Relaxed structures from a DFT study of P substituting for Si at the (101) twin boundary in MnP-type NiSi

They can include metastable forms and reference structures, such as a clean host or a free molecule. Learned potentials proposed many of the starting structures, and made any amorphous part.

A periodic cell (Ni112PSi111), relaxed in r2SCAN with the first 40 atoms held:
224
Lattice="6.6893 7.5588 0 -6.6893 7.5588 0 0 0 26.6576" pbc="T T T"
Si -4.18 5.128 0.208
Si 2.509 5.129 0.208
Si -0.836 4.463 0.3
Ni -2.244 6.385 0.345
Ni 0.572 6.385 0.345
Ni 4.445 6.385 0.345
Si -0.836 12.023 0.3
Ni 0.572 13.943 0.345
Ni -2.636 4.137 1.7
Ni 0.964 4.137 1.699
Ni -2.636 11.696 1.7
Ni 0.964 11.696 1.699
Si 0.841 1.821 1.822
Ni -4.182 7.773 1.778
Ni 2.507 7.773 1.778
Si -2.514 9.378 1.822
Si 0.841 9.38 1.822
Si 4.175 9.378 1.822
Ni -0.835 7.816 1.908
Ni 5.854 7.816 1.908
Ni -0.835 4.036 24.75
Ni -0.835 11.595 24.75
Si -2.514 5.599 24.836
Si 0.841 5.6 24.835
Si 4.175 5.599 24.836
Si 0.841 13.159 24.835
Ni 2.507 3.994 24.88
Ni 2.507 11.553 24.88
Ni -5.725 7.917 24.958
Ni -2.636 7.916 24.958
Ni 0.964 7.916 24.958
Ni 4.053 7.916 24.958
Ni -2.244 2.605 26.313
Ni 0.572 2.605 26.313
Ni -2.244 10.165 26.313
Ni 0.572 10.164 26.313
Si -0.836 8.243 26.357
Si 5.853 8.243 26.357
Si -4.18 8.908 26.449
Si 2.509 8.908 26.449
Si -2.506 6.304 2.584
Si 0.832 6.302 2.585
Si 4.183 6.303 2.585
Si 0.83 13.861 2.586
Si -0.837 4.368 3.193
Si -0.836 11.926 3.193
Si 2.507 4.403 3.315
Si 2.508 11.962 3.315
Si -4.183 8.862 3.828
Si 2.508 8.861 3.829
Si -0.838 1.301 3.885
Si -0.836 8.861 3.884
Ni -2.505 2.866 4.027
Ni 0.828 2.866 4.027
Ni -2.505 10.425 4.028
Ni 0.831 10.425 4.027
Ni -4.182 6.61 4.133
Ni -0.838 6.575 4.139
Ni 2.507 6.609 4.135
Ni -0.838 14.133 4.141
Ni -0.837 4.366 5.502
Ni 2.506 4.364 5.543
Ni -5.848 8.217 5.462
Ni -2.514 8.214 5.457
Ni 0.842 8.217 5.463
Ni 4.175 8.21 5.463
Ni -0.832 11.924 5.503
Ni 2.511 11.924 5.544
Si -2.507 5.948 5.681
Si 4.182 5.948 5.688
Si 0.832 5.956 5.689
Si 0.84 13.515 5.689
Si -2.506 2.851 6.296
Si 0.829 2.862 6.299
Si -2.507 10.413 6.296
Si 0.835 10.421 6.299
Si -4.185 8.492 7.034
Si -0.833 8.486 7.03
Si 2.504 8.493 7.036
Si 5.857 8.487 7.031
Si -4.186 5.402 7.649
Si -0.835 5.394 7.635
Si 2.494 5.394 7.633
Si -0.825 12.944 7.619
Ni -5.859 6.983 7.828
Ni -2.51 6.984 7.785
Ni 0.835 6.983 7.828
Ni 4.18 6.97 7.819
Ni -0.843 3.131 7.874
Ni 2.51 3.135 7.876
Ni -0.841 10.691 7.871
Ni 2.513 10.694 7.878
Ni -2.507 4.749 9.194
Ni 0.839 4.773 9.191
Ni 4.183 4.766 9.214
Ni 0.83 12.332 9.191
Ni -4.179 8.489 9.302
Ni -0.838 8.489 9.302
Ni 2.527 8.475 9.314
Ni 5.835 8.474 9.314
Si 0.828 2.477 9.447
Si 0.842 10.035 9.447
Si -2.509 10.06 9.5
Si 4.181 10.072 9.508
Si -2.508 6.95 10.014
P 4.181 6.94 9.999
Si -5.844 6.984 10.136
Si 0.825 6.985 10.136
Si -4.186 5.05 10.745
Si -0.83 5.052 10.745
Si 2.491 5.021 10.75
Si -0.819 12.581 10.751
Ni 0.826 3.527 11.424
Ni 0.843 11.085 11.424
Si -0.849 1.975 11.515
Si -4.177 9.53 11.505
Si -0.843 9.53 11.505
Si 2.518 9.535 11.515
Ni -2.509 3.59 11.557
Ni -4.053 7.213 11.63
Ni -0.965 7.214 11.631
Ni 2.677 7.201 11.6
Ni 5.684 7.201 11.601
Ni -2.51 11.138 11.553
Ni -0.564 4.965 12.987
Ni 2.246 4.959 12.984
Si -5.873 6.892 13.003
Si 0.856 6.892 13.003
Ni -0.575 12.518 12.985
Ni 2.235 12.524 12.987
Si -2.51 6.206 13.117
Si 4.18 6.197 13.159
Si -2.509 9.985 13.534
Si 4.181 10.005 13.539
Si 0.832 3.098 13.632
Si 0.841 10.657 13.632
Ni -0.587 1.171 13.668
Ni -4.45 8.737 13.667
Ni -0.567 8.737 13.667
Ni 2.258 8.731 13.668
Ni -0.964 3.429 15.028
Ni 2.635 3.423 15.026
Ni -0.963 10.982 15.024
Ni 2.636 10.987 15.03
Ni -2.509 7.348 15.102
Ni 4.18 7.345 15.121
Si -4.177 5.745 15.154
Si -0.843 5.744 15.154
Si 2.511 5.738 15.159
Ni -5.859 7.303 15.223
Ni 0.839 7.303 15.223
Si -0.841 13.297 15.16
Si -0.833 1.261 15.912
Si -4.187 8.815 15.909
Si -0.83 8.816 15.909
Si 2.505 8.819 15.912
Si 0.835 3.194 16.522
Si 0.836 10.753 16.522
Si -2.507 3.163 16.645
Si -2.507 10.719 16.642
Si -2.508 6.263 17.156
Si 0.836 6.264 17.207
Si 4.181 6.259 17.167
Si 0.836 13.823 17.207
Ni -0.83 4.7 17.356
Ni 2.502 4.697 17.356
Ni -0.829 12.255 17.356
Ni 2.503 12.259 17.356
Ni 0.835 0.989 17.465
Ni -2.507 8.514 17.459
Ni 0.836 8.548 17.465
Ni 4.182 8.514 17.463
Ni 0.833 3.199 18.83
Ni -4.177 6.912 18.783
Ni -0.842 6.909 18.787
Ni 2.511 6.911 18.785
Ni 5.849 6.908 18.789
Ni 0.834 10.758 18.83
Ni -2.509 3.2 18.872
Ni -2.509 10.758 18.87
Si -0.836 1.61 19.021
Si -4.183 9.177 19.007
Si -0.837 9.169 19.02
Si 2.506 9.176 19.008
Si -0.833 4.705 19.628
Si 2.505 4.71 19.624
Si -0.833 12.263 19.629
Si 2.506 12.269 19.624
Si -5.856 6.638 20.358
Si -2.506 6.632 20.361
Si 0.832 6.638 20.358
Si 4.183 6.633 20.361
Si 0.836 2.174 20.963
Si -2.507 9.725 20.976
Si 0.836 9.732 20.963
Si 4.182 9.724 20.977
Ni -4.181 8.143 21.113
Ni 2.508 8.142 21.113
Ni -2.514 4.431 21.2
Ni 0.841 4.434 21.197
Ni -0.835 8.144 21.154
Ni 5.855 8.144 21.154
Ni -2.514 11.989 21.2
Ni 0.842 11.993 21.197
Ni -0.836 2.793 22.518
Ni -4.183 10.387 22.523
Ni -0.836 10.352 22.517
Ni 2.507 10.387 22.524
Ni -5.859 6.644 22.63
Ni -2.505 6.643 22.629
Ni 0.83 6.644 22.63
Ni 4.185 6.643 22.63
Si -4.182 5.08 22.828
Si -0.837 5.079 22.773
Si 2.507 5.08 22.828
Si -0.837 12.638 22.773
Si -4.182 8.181 23.341
Si 2.507 8.181 23.342
Si -0.836 8.146 23.463
Si 5.853 8.146 23.463
Si 0.832 2.522 24.072
Si -2.506 10.082 24.073
Si 0.832 10.081 24.073
Si 4.183 10.082 24.073

A periodic cell (Ni112PSi111), relaxed in r2SCAN with the first 40 atoms held:
224
Lattice="6.6893 7.5588 0 -6.6893 7.5588 0 0 0 26.6576" pbc="T T T"
Si -4.18 5.128 0.208
Si 2.509 5.129 0.208
Si -0.836 4.463 0.3
Ni -2.244 6.385 0.345
Ni 0.572 6.385 0.345
Ni 4.445 6.385 0.345
Si -0.836 12.023 0.3
Ni 0.572 13.943 0.345
Ni -2.636 4.137 1.7
Ni 0.964 4.137 1.699
Ni -2.636 11.696 1.7
Ni 0.964 11.696 1.699
Si 0.841 1.821 1.822
Ni -4.182 7.773 1.778
Ni 2.507 7.773 1.778
Si -2.514 9.378 1.822
Si 0.841 9.38 1.822
Si 4.175 9.378 1.822
Ni -0.835 7.816 1.908
Ni 5.854 7.816 1.908
Ni -0.835 4.036 24.75
Ni -0.835 11.595 24.75
Si -2.514 5.599 24.836
Si 0.841 5.6 24.835
Si 4.175 5.599 24.836
Si 0.841 13.159 24.835
Ni 2.507 3.994 24.88
Ni 2.507 11.553 24.88
Ni -5.725 7.917 24.958
Ni -2.636 7.916 24.958
Ni 0.964 7.916 24.958
Ni 4.053 7.916 24.958
Ni -2.244 2.605 26.313
Ni 0.572 2.605 26.313
Ni -2.244 10.165 26.313
Ni 0.572 10.164 26.313
Si -0.836 8.243 26.357
Si 5.853 8.243 26.357
Si -4.18 8.908 26.449
Si 2.509 8.908 26.449
Si -2.507 6.303 2.584
Si 0.831 6.302 2.585
Si 4.184 6.303 2.584
Si 0.831 13.86 2.586
Si -0.837 4.367 3.193
Si -0.836 11.926 3.196
Si 2.508 4.403 3.315
Si 2.507 11.961 3.317
Si -4.183 8.861 3.829
Si 2.507 8.862 3.828
Si -0.836 1.301 3.885
Si -0.837 8.861 3.885
Ni -2.505 2.865 4.028
Ni 0.83 2.865 4.028
Ni -2.505 10.424 4.028
Ni 0.829 10.425 4.029
Ni -4.183 6.609 4.135
Ni -0.838 6.574 4.138
Ni 2.507 6.61 4.133
Ni -0.837 14.133 4.141
Ni -0.835 4.366 5.502
Ni 2.509 4.365 5.543
Ni -5.847 8.216 5.464
Ni -2.515 8.213 5.457
Ni 0.842 8.218 5.462
Ni 4.176 8.213 5.457
Ni -0.836 11.928 5.506
Ni 2.51 11.927 5.547
Si -2.506 5.95 5.685
Si 0.836 5.953 5.683
Si 4.182 5.95 5.685
Si 0.836 13.515 5.696
Si -2.505 2.856 6.296
Si 0.832 2.86 6.301
Si -2.508 10.415 6.296
Si 0.832 10.424 6.303
Si -4.182 8.491 7.038
Si -0.837 8.493 7.028
Si 2.509 8.498 7.033
Si 5.853 8.486 7.033
Si -0.838 5.391 7.631
Si 2.506 5.399 7.645
Si -0.84 12.957 7.64
Si -4.18 5.406 7.653
Ni -5.857 6.984 7.83
Ni -2.504 6.984 7.796
Ni 0.833 6.984 7.806
Ni 4.174 6.985 7.796
Ni -0.842 3.131 7.87
Ni 2.511 3.134 7.874
Ni -0.846 10.697 7.87
Ni 2.515 10.7 7.875
Ni -2.5 4.744 9.203
Ni 4.176 4.744 9.203
Ni 0.835 4.764 9.18
Ni 0.835 12.338 9.19
Ni -4.173 8.481 9.308
Ni -0.832 8.49 9.304
Ni 2.504 8.49 9.304
Ni 5.845 8.48 9.308
Si 0.835 2.475 9.446
Si 0.835 10.053 9.44
Si -2.511 10.054 9.503
Si 4.183 10.054 9.503
Si -2.489 6.95 10.037
Si 4.162 6.95 10.036
Si -5.855 6.982 10.132
Si 0.835 6.97 10.081
Si -4.181 5.048 10.743
Si -0.825 5.037 10.744
Si 2.498 5.036 10.744
Si -0.836 12.608 10.744
Ni 0.834 3.532 11.421
Ni 0.834 11.096 11.417
Si -0.84 1.965 11.506
Si -4.181 9.524 11.507
Si -0.845 9.543 11.502
Si 2.514 9.544 11.502
Ni -2.501 3.58 11.565
Ni -4.065 7.208 11.629
Ni -0.901 7.209 11.64
Ni 2.572 7.209 11.638
Ni 5.736 7.208 11.63
Ni -2.518 11.139 11.565
Ni -0.534 5.004 12.994
Ni 2.204 5.005 12.994
Si -5.854 6.877 13.032
P 0.836 6.921 13.036
Ni -0.573 12.515 12.982
Ni 2.243 12.516 12.982
Si -2.513 6.206 13.109
Si 4.183 6.206 13.109
Si -2.507 9.976 13.538
Si 4.178 9.976 13.538
Si 0.836 3.102 13.629
Si 0.836 10.664 13.621
Ni -0.573 1.177 13.673
Ni -4.445 8.736 13.673
Ni -0.57 8.729 13.667
Ni 2.241 8.729 13.667
Ni -0.965 3.422 15.023
Ni 2.637 3.422 15.025
Ni -0.963 10.977 15.021
Ni 2.635 10.977 15.023
Ni -2.514 7.343 15.101
Ni 4.185 7.343 15.101
Si -4.18 5.736 15.152
Si -0.873 5.725 15.185
Si 2.542 5.725 15.184
Ni -5.855 7.303 15.236
Ni 0.835 7.279 15.195
Si -0.84 13.294 15.152
Si -0.832 1.257 15.912
Si -4.186 8.815 15.913
Si -0.837 8.808 15.909
Si 2.51 8.807 15.909
Si 0.835 3.193 16.523
Si 0.836 10.742 16.517
Si -2.511 3.157 16.641
Si -2.504 10.715 16.641
Si 0.836 6.25 17.198
Si -2.517 6.259 17.164
Si 4.19 6.259 17.164
Si 0.836 13.818 17.213
Ni -0.838 4.691 17.359
Ni 2.511 4.692 17.359
Ni -0.826 12.251 17.356
Ni 2.499 12.251 17.355
Ni 0.835 0.987 17.468
Ni -2.508 8.51 17.46
Ni 0.835 8.532 17.451
Ni 4.183 8.51 17.46
Ni 0.833 3.197 18.83
Ni -4.178 6.91 18.785
Ni -0.839 6.904 18.785
Ni 2.51 6.907 18.781
Ni 5.848 6.906 18.789
Ni 0.833 10.751 18.825
Ni -2.512 3.196 18.87
Ni -2.506 10.755 18.87
Si -0.837 1.609 19.023
Si -4.183 9.175 19.009
Si -0.834 9.163 19.017
Si 2.503 9.171 19.004
Si -0.835 4.7 19.631
Si 2.507 4.706 19.627
Si -0.831 12.26 19.629
Si 2.503 12.266 19.624
Si -5.857 6.635 20.359
Si -2.505 6.629 20.36
Si 0.833 6.633 20.357
Si 4.182 6.629 20.36
Si 0.836 2.171 20.964
Si -2.506 9.722 20.976
Si 0.836 9.731 20.959
Si 4.181 9.722 20.976
Ni -4.18 8.14 21.113
Ni 2.507 8.14 21.111
Ni -2.516 4.428 21.2
Ni 0.842 4.431 21.198
Ni -0.833 8.141 21.152
Ni 5.854 8.142 21.154
Ni -2.512 11.987 21.2
Ni 0.842 11.991 21.198
Ni -0.837 2.792 22.518
Ni -4.182 10.386 22.524
Ni -0.835 10.351 22.517
Ni 2.506 10.386 22.523
Ni -5.859 6.643 22.63
Ni -2.504 6.642 22.629
Ni 0.83 6.642 22.629
Ni 4.184 6.642 22.629
Si -4.182 5.08 22.829
Si -0.837 5.078 22.772
Si 2.508 5.079 22.828
Si -0.837 12.638 22.773
Si -4.182 8.18 23.342
Si 2.507 8.18 23.341
Si -0.836 8.145 23.462
Si 5.853 8.145 23.463
Si 0.832 2.522 24.072
Si -2.505 10.082 24.073
Si 0.832 10.08 24.072
Si 4.183 10.082 24.073

A periodic cell (Ni112PSi111), relaxed in r2SCAN with the first 40 atoms held:
224
Lattice="6.6893 7.5588 0 -6.6893 7.5588 0 0 0 26.6576" pbc="T T T"
Si -4.18 5.128 0.208
Si 2.509 5.129 0.208
Si -0.836 4.463 0.3
Ni -2.244 6.385 0.345
Ni 0.572 6.385 0.345
Ni 4.445 6.385 0.345
Si -0.836 12.023 0.3
Ni 0.572 13.943 0.345
Ni -2.636 4.137 1.7
Ni 0.964 4.137 1.699
Ni -2.636 11.696 1.7
Ni 0.964 11.696 1.699
Si 0.841 1.821 1.822
Ni -4.182 7.773 1.778
Ni 2.507 7.773 1.778
Si -2.514 9.378 1.822
Si 0.841 9.38 1.822
Si 4.175 9.378 1.822
Ni -0.835 7.816 1.908
Ni 5.854 7.816 1.908
Ni -0.835 4.036 24.75
Ni -0.835 11.595 24.75
Si -2.514 5.599 24.836
Si 0.841 5.6 24.835
Si 4.175 5.599 24.836
Si 0.841 13.159 24.835
Ni 2.507 3.994 24.88
Ni 2.507 11.553 24.88
Ni -5.725 7.917 24.958
Ni -2.636 7.916 24.958
Ni 0.964 7.916 24.958
Ni 4.053 7.916 24.958
Ni -2.244 2.605 26.313
Ni 0.572 2.605 26.313
Ni -2.244 10.165 26.313
Ni 0.572 10.164 26.313
Si -0.836 8.243 26.357
Si 5.853 8.243 26.357
Si -4.18 8.908 26.449
Si 2.509 8.908 26.449
Si -2.506 6.303 2.585
Si 0.831 6.301 2.585
Si 4.182 6.303 2.584
Si 0.832 13.86 2.584
Si -0.837 4.366 3.194
Si -0.836 11.926 3.188
Si 2.508 4.401 3.317
Si 2.507 11.96 3.317
Si -4.183 8.86 3.825
Si 2.508 8.86 3.826
Si -0.838 1.302 3.886
Si -0.836 8.856 3.885
Ni -2.506 2.864 4.03
Ni 0.83 2.865 4.028
Ni -2.504 10.421 4.024
Ni 0.829 10.421 4.024
Ni -4.183 6.608 4.133
Ni -0.836 6.57 4.14
Ni 2.505 6.607 4.134
Ni -0.837 14.133 4.138
Ni -0.835 4.362 5.503
Ni 2.512 4.363 5.548
Ni -5.847 8.216 5.46
Ni -2.517 8.204 5.453
Ni 0.845 8.207 5.457
Ni 4.173 8.213 5.459
Ni -0.834 11.921 5.493
Ni 2.504 11.921 5.549
Si -2.509 5.939 5.681
Si 0.837 5.947 5.694
Si 4.18 5.947 5.677
Si 0.838 13.513 5.689
Si -2.513 2.857 6.301
Si 0.837 2.862 6.302
Si -2.504 10.405 6.287
Si 0.831 10.41 6.292
Si -4.183 8.488 7.029
Si -0.835 8.472 7.02
Si 2.503 8.486 7.034
Si 5.856 8.493 7.025
Si -0.838 5.39 7.631
Si -0.836 12.948 7.599
Si -4.206 5.391 7.67
Si 2.526 5.395 7.668
Ni -5.864 6.98 7.828
Ni -2.519 6.971 7.783
Ni 0.839 6.971 7.821
Ni 4.19 6.981 7.79
Ni -0.842 3.127 7.869
Ni 2.527 3.135 7.875
Ni -0.842 10.682 7.855
Ni 2.496 10.691 7.88
Ni -2.503 4.731 9.189
Ni 0.832 4.765 9.183
Ni -2.447 12.308 9.22
Ni 0.773 12.339 9.218
Ni -4.174 8.484 9.293
Ni -0.832 8.461 9.29
Ni 2.49 8.488 9.302
Ni 5.861 8.476 9.301
Si 0.841 2.483 9.443
Si 0.818 10.037 9.442
Si -2.496 10.033 9.479
Si 4.178 10.039 9.495
Si -2.51 6.933 10.013
Si 4.169 6.976 10.014
Si -5.836 7.001 10.125
Si 0.831 6.965 10.125
Si -4.181 5.037 10.731
Si -0.831 5.035 10.741
Si 2.503 5.039 10.732
P -0.835 12.62 10.788
Ni 0.837 3.528 11.421
Ni 0.804 11.104 11.416
Si -0.839 1.957 11.505
Ni -2.507 3.566 11.535
Si -4.165 9.536 11.503
Si -0.845 9.492 11.495
Si 2.496 9.542 11.514
Ni -2.481 11.135 11.511
Ni -4.06 7.209 11.624
Ni -0.958 7.195 11.627
Ni 2.617 7.21 11.618
Ni 5.747 7.188 11.615
Ni -0.587 4.952 12.983
Ni 2.271 4.963 12.978
Si -5.839 6.875 13.05
Si 0.834 6.869 13.037
Ni -0.627 12.532 12.967
Ni 2.262 12.51 12.974
Si -2.509 6.238 13.124
Si 4.154 6.329 13.15
Si 4.181 10.041 13.535
Si -2.505 10.055 13.522
Si 0.838 3.096 13.623
Si 0.834 10.653 13.62
Ni -0.593 1.169 13.672
Ni -4.423 8.747 13.67
Ni -0.589 8.74 13.669
Ni 2.267 8.733 13.675
Ni -0.953 3.432 15.03
Ni 2.632 3.435 15.03
Ni -0.958 11.001 15.023
Ni 2.622 10.992 15.031
Si -4.179 5.748 15.146
Ni -2.508 7.35 15.115
Ni 4.177 7.365 15.145
Si -0.842 13.317 15.15
Si -0.841 5.746 15.152
Si 2.51 5.751 15.153
Ni -5.848 7.319 15.241
Ni 0.832 7.315 15.236
Si -0.829 1.272 15.918
Si -4.179 8.83 15.914
Si -0.835 8.831 15.909
Si 2.499 8.831 15.92
Si 0.838 3.201 16.527
Si 0.832 10.762 16.527
Si -2.508 3.169 16.64
Si -2.505 10.729 16.642
Si -2.507 6.266 17.161
Si 0.834 6.268 17.213
Si 4.18 6.265 17.173
Si 0.838 13.828 17.215
Ni -0.831 4.703 17.359
Ni 2.503 4.704 17.359
Ni -0.829 12.264 17.357
Ni 2.505 12.263 17.357
Ni 0.839 0.995 17.469
Ni -2.504 8.52 17.462
Ni 4.182 8.523 17.466
Ni 0.829 8.554 17.469
Ni 0.835 3.202 18.834
Ni -4.174 6.916 18.786
Ni -0.843 6.912 18.791
Ni 2.509 6.916 18.788
Ni 5.849 6.912 18.791
Ni 0.833 10.762 18.834
Ni -2.509 3.202 18.871
Ni -2.508 10.764 18.872
Si -0.835 1.614 19.023
Si -4.181 9.181 19.01
Si -0.838 9.173 19.025
Si 2.504 9.181 19.009
Si -0.834 4.706 19.63
Si 2.505 4.713 19.627
Si -0.833 12.267 19.63
Si 2.507 12.272 19.625
Si -5.855 6.641 20.359
Si -2.506 6.634 20.364
Si 0.831 6.64 20.36
Si 4.183 6.636 20.362
Si 0.836 2.175 20.965
Si -2.507 9.728 20.978
Si 0.836 9.734 20.965
Si 4.183 9.726 20.977
Ni -4.18 8.145 21.115
Ni 2.508 8.145 21.114
Ni -2.514 4.432 21.202
Ni 0.841 4.436 21.199
Ni -0.835 8.146 21.157
Ni 5.855 8.146 21.156
Ni -2.514 11.993 21.201
Ni 0.843 11.995 21.198
Ni -0.836 2.794 22.519
Ni -4.183 10.389 22.524
Ni -0.836 10.354 22.519
Ni 2.507 10.388 22.524
Ni -5.859 6.645 22.63
Ni -2.505 6.644 22.631
Ni 0.83 6.645 22.631
Ni 4.185 6.644 22.63
Si -4.182 5.081 22.829
Si -0.837 5.081 22.774
Si 2.507 5.082 22.83
Si -0.836 12.64 22.774
Si -4.182 8.182 23.343
Si 2.507 8.182 23.342
Si -0.836 8.147 23.465
Si 5.853 8.147 23.464
Si 0.832 2.523 24.073
Si -2.506 10.083 24.074
Si 0.832 10.081 24.073
Si 4.183 10.082 24.073

A periodic cell (Ni112PSi111), relaxed in r2SCAN with the first 40 atoms held:
224
Lattice="6.6893 7.5588 0 -6.6893 7.5588 0 0 0 26.6576" pbc="T T T"
Si -4.18 5.128 0.208
Si 2.509 5.129 0.208
Si -0.836 4.463 0.3
Ni -2.244 6.385 0.345
Ni 0.572 6.385 0.345
Ni 4.445 6.385 0.345
Si -0.836 12.023 0.3
Ni 0.572 13.943 0.345
Ni -2.636 4.137 1.7
Ni 0.964 4.137 1.699
Ni -2.636 11.696 1.7
Ni 0.964 11.696 1.699
Si 0.841 1.821 1.822
Ni -4.182 7.773 1.778
Ni 2.507 7.773 1.778
Si -2.514 9.378 1.822
Si 0.841 9.38 1.822
Si 4.175 9.378 1.822
Ni -0.835 7.816 1.908
Ni 5.854 7.816 1.908
Ni -0.835 4.036 24.75
Ni -0.835 11.595 24.75
Si -2.514 5.599 24.836
Si 0.841 5.6 24.835
Si 4.175 5.599 24.836
Si 0.841 13.159 24.835
Ni 2.507 3.994 24.88
Ni 2.507 11.553 24.88
Ni -5.725 7.917 24.958
Ni -2.636 7.916 24.958
Ni 0.964 7.916 24.958
Ni 4.053 7.916 24.958
Ni -2.244 2.605 26.313
Ni 0.572 2.605 26.313
Ni -2.244 10.165 26.313
Ni 0.572 10.164 26.313
Si -0.836 8.243 26.357
Si 5.853 8.243 26.357
Si -4.18 8.908 26.449
Si 2.509 8.908 26.449
Si -2.507 6.303 2.585
Si 0.831 6.302 2.584
Si 4.184 6.303 2.584
Si 0.832 13.86 2.585
Si -0.836 4.366 3.196
Si -0.837 11.925 3.196
Si 2.507 4.403 3.311
Si 2.508 11.96 3.316
Si -4.183 8.857 3.828
Si 2.508 8.862 3.829
Si -0.838 1.301 3.883
Si -0.836 8.861 3.882
Ni -2.505 2.865 4.03
Ni 0.831 2.863 4.024
Ni -2.506 10.421 4.024
Ni 0.83 10.424 4.028
Ni -4.183 6.606 4.134
Ni -0.837 6.572 4.14
Ni 2.506 6.61 4.132
Ni -0.836 14.131 4.14
Ni -0.83 4.365 5.508
Ni 2.508 4.362 5.535
Ni -5.851 8.208 5.457
Ni -2.511 8.205 5.453
Ni 0.841 8.217 5.461
Ni 4.177 8.214 5.459
Ni -0.838 11.923 5.508
Ni 2.509 11.921 5.544
Si -2.504 5.94 5.681
Si 4.184 5.948 5.677
Si 0.833 5.956 5.69
Si 0.834 13.507 5.694
Si -2.5 2.858 6.301
Si 0.834 2.852 6.291
Si -2.51 10.406 6.288
Si 0.827 10.422 6.302
Si -4.184 8.479 7.024
Si -0.835 8.483 7.024
Si 2.505 8.5 7.029
Si 5.857 8.482 7.029
Si -4.183 5.399 7.645
Si 2.505 5.399 7.613
Si -0.815 5.385 7.657
Si -0.857 12.947 7.655
Ni -5.863 6.973 7.821
Ni -2.501 6.973 7.784
Ni 0.841 6.981 7.829
Ni 4.17 6.982 7.79
Ni -0.826 3.131 7.875
Ni 2.511 3.128 7.86
Ni -0.857 10.692 7.87
Ni 2.511 10.691 7.873
Ni -2.511 4.733 9.189
Ni 0.898 4.782 9.219
Ni 4.122 4.75 9.221
Ni 0.838 12.325 9.183
Ni -0.818 0.93 9.302
Ni -4.185 8.463 9.29
Ni -0.844 8.486 9.294
Ni 2.503 8.478 9.301
Si 0.852 2.479 9.442
Si 0.83 10.043 9.443
Si -2.521 10.035 9.479
Si 4.184 10.041 9.495
Si -2.507 6.935 10.013
Si 4.193 6.977 10.014
Si -5.851 6.967 10.125
Si 0.817 7.003 10.125
Si -4.186 5.036 10.741
Si -0.836 5.041 10.731
Si -0.83 12.6 10.732
P 2.507 5.061 10.789
Ni 0.864 3.547 11.416
Ni 0.832 11.088 11.421
Si -0.828 1.983 11.515
Ni -2.512 3.568 11.535
Si -4.176 9.494 11.495
Si -0.856 9.537 11.502
Si 2.509 9.519 11.505
Ni -2.538 11.137 11.511
Ni -4.061 7.196 11.626
Ni -0.957 7.211 11.625
Ni 2.615 7.189 11.615
Ni 5.743 7.212 11.619
Ni -0.592 4.952 12.975
Ni 2.297 4.976 12.968
Si -5.852 6.871 13.037
Si 0.822 6.876 13.05
Ni -0.601 12.523 12.978
Ni 2.257 12.514 12.983
Si -2.51 6.241 13.124
Si 4.205 6.33 13.151
Si 4.18 10.043 13.535
Si -2.513 10.057 13.522
Si 0.838 3.096 13.62
Si 0.834 10.656 13.623
Ni -0.596 1.176 13.675
Ni -4.428 8.742 13.669
Ni -0.595 8.749 13.67
Ni 2.266 8.73 13.673
Ni -0.95 3.435 15.029
Ni 2.629 3.443 15.025
Ni -0.96 10.996 15.029
Ni 2.625 10.992 15.032
Si -0.841 5.749 15.146
Si 2.511 5.761 15.15
Ni -2.511 7.351 15.115
Ni 4.183 7.366 15.146
Si -4.179 5.748 15.151
Ni -5.851 7.316 15.236
Ni 0.828 7.321 15.241
Si -0.841 13.311 15.154
Si -0.827 1.274 15.92
Si -4.182 8.832 15.91
Si -0.839 8.832 15.913
Si 2.501 8.831 15.918
Si 0.838 3.204 16.528
Si 0.833 10.761 16.528
Si -2.507 3.171 16.64
Si -2.51 10.73 16.642
Si -2.509 6.267 17.161
Si 0.833 6.27 17.215
Si 4.182 6.266 17.173
Si 0.838 13.828 17.213
Ni -0.832 4.705 17.357
Ni 2.502 4.707 17.357
Ni -0.83 12.263 17.359
Ni 2.504 12.264 17.358
Ni 0.841 0.997 17.469
Ni -2.51 8.522 17.462
Ni 4.183 8.524 17.467
Ni 0.831 8.555 17.469
Ni 0.834 3.204 18.834
Ni -4.176 6.916 18.787
Ni -0.845 6.914 18.791
Ni 2.51 6.916 18.787
Ni 5.85 6.913 18.792
Ni 0.832 10.762 18.834
Ni -2.509 3.203 18.871
Ni -2.51 10.765 18.872
Si -0.835 1.615 19.023
Si -4.183 9.182 19.012
Si -0.839 9.174 19.023
Si 2.504 9.181 19.009
Si -0.835 4.708 19.63
Si 2.504 4.715 19.626
Si -0.833 12.267 19.631
Si 2.506 12.272 19.626
Si -5.855 6.641 20.36
Si -2.507 6.635 20.364
Si 0.83 6.642 20.359
Si 4.183 6.637 20.362
Si 0.835 2.176 20.965
Si -2.507 9.728 20.978
Si 0.836 9.735 20.965
Si 4.182 9.727 20.977
Ni -4.181 8.146 21.115
Ni 2.508 8.145 21.114
Ni -2.514 4.433 21.202
Ni 0.841 4.437 21.198
Ni -0.836 8.147 21.156
Ni 5.855 8.147 21.156
Ni -2.515 11.993 21.201
Ni 0.842 11.995 21.199
Ni -0.837 2.795 22.519
Ni 2.506 2.831 22.525
Ni -0.836 10.354 22.519
Ni 2.506 10.389 22.525
Ni -5.859 6.645 22.631
Ni -2.505 6.645 22.631
Ni 0.83 6.645 22.63
Ni 4.185 6.645 22.63
Si -4.182 5.082 22.83
Si -0.837 5.081 22.774
Si 2.507 5.082 22.829
Si -0.837 12.64 22.774
Si -4.182 8.183 23.343
Si 2.507 8.182 23.342
Si -0.836 8.147 23.464
Si 5.853 8.147 23.464
Si 0.832 2.523 24.073
Si -2.506 10.083 24.074
Si 0.832 10.081 24.073
Si 4.183 10.082 24.073
